Relaxed crystal structures

NaMnZr2F11 (C2/m), relaxed in r2SCAN+U:
{"group": "C2/m", "cell": {"a": 9.236, "b": 6.815, "c": 7.831, "beta": 116.24}, "sites": [["Na", "2a", 0, 0, 0], ["Mn", "2c", 0, 0, 0.5], ["Zr", "4i", 0.4983, 0, 0.7677], ["F", "2d", 0, 0.5, 0.5], ["F", "4g", 0, 0.3302, 0], ["F", "4i", 0.2544, 0, 0.6507], ["F", "4i", 0.2653, 0, 0.1065], ["F", "8j", 0.0118, 0.2089, 0.3057]]}

NaMn2F6 (P42nm), relaxed in r2SCAN+U:
{"group": "P4_2nm", "cell": {"a": 4.94, "c": 9.534}, "sites": [["Na", "2a", 0, 0, 0], ["Mn", "2a", 0, 0, 0.3273], ["Mn", "2a", 0, 0, 0.6659], ["F", "4c", 0.3246, 0.3246, 0.0128], ["F", "4c", 0.308, 0.308, 0.3074], ["F", "4c", 0.2948, 0.2948, 0.6775]]}

NaMn2F7 (C2/c), relaxed in r2SCAN+U:
{"group": "I2/a", "cell": {"a": 10.508, "b": 7.508, "c": 7.375, "beta": 91.55}, "sites": [["Na", "4a", 0, 0, 0], ["Mn", "4b", 0, 0.5, 0], ["Mn", "4d", 0.25, 0.25, 0.25], ["F", "4e", 0.25, 0.1685, 0], ["F", "8f", 0.0612, 0.7234, 0.0053], ["F", "8f", 0.1099, 0.4334, 0.1997], ["F", "8f", 0.1295, 0.4193, 0.7947]]}

Mn3F7 (Cc), relaxed in r2SCAN+U:
{"group": "Ia", "cell": {"a": 11.005, "b": 7.394, "c": 7.309, "beta": 93.69}, "sites": [["Mn", "4a", 0.0595, 0.0144, -0.0228], ["Mn", "4a", 0.02, 0.5007, 0], ["Mn", "4a", 0.276, 0.2554, 0.2446], ["F", "4a", 0.2385, 0.1408, -0.0059], ["F", "4a", 0.0674, 0.7446, 0.0078], ["F", "4a", 0.975, 0.2568, -0.0012], ["F", "4a", 0.1448, 0.4535, 0.1837], ["F", "4a", 0.8868, 0.5562, 0.8408], ["F", "4a", 0.1177, 0.4401, 0.766], ["F", "4a", 0.9258, 0.5616, 0.2514]]}

Mn2F5 (C2/c), relaxed in PBE+U:
{"group": "C2/c", "cell": {"a": 8.366, "b": 8.272, "c": 8.042, "beta": 116.88}, "sites": [["Mn", "4a", 0, 0, 0], ["Mn", "4c", 0.25, 0.25, 0], ["F", "4e", 0, 0.885, 0.25], ["F", "8f", 0.0741, 0.2484, 0.082], ["F", "8f", 0.2799, 0.0331, 0.0696]]}
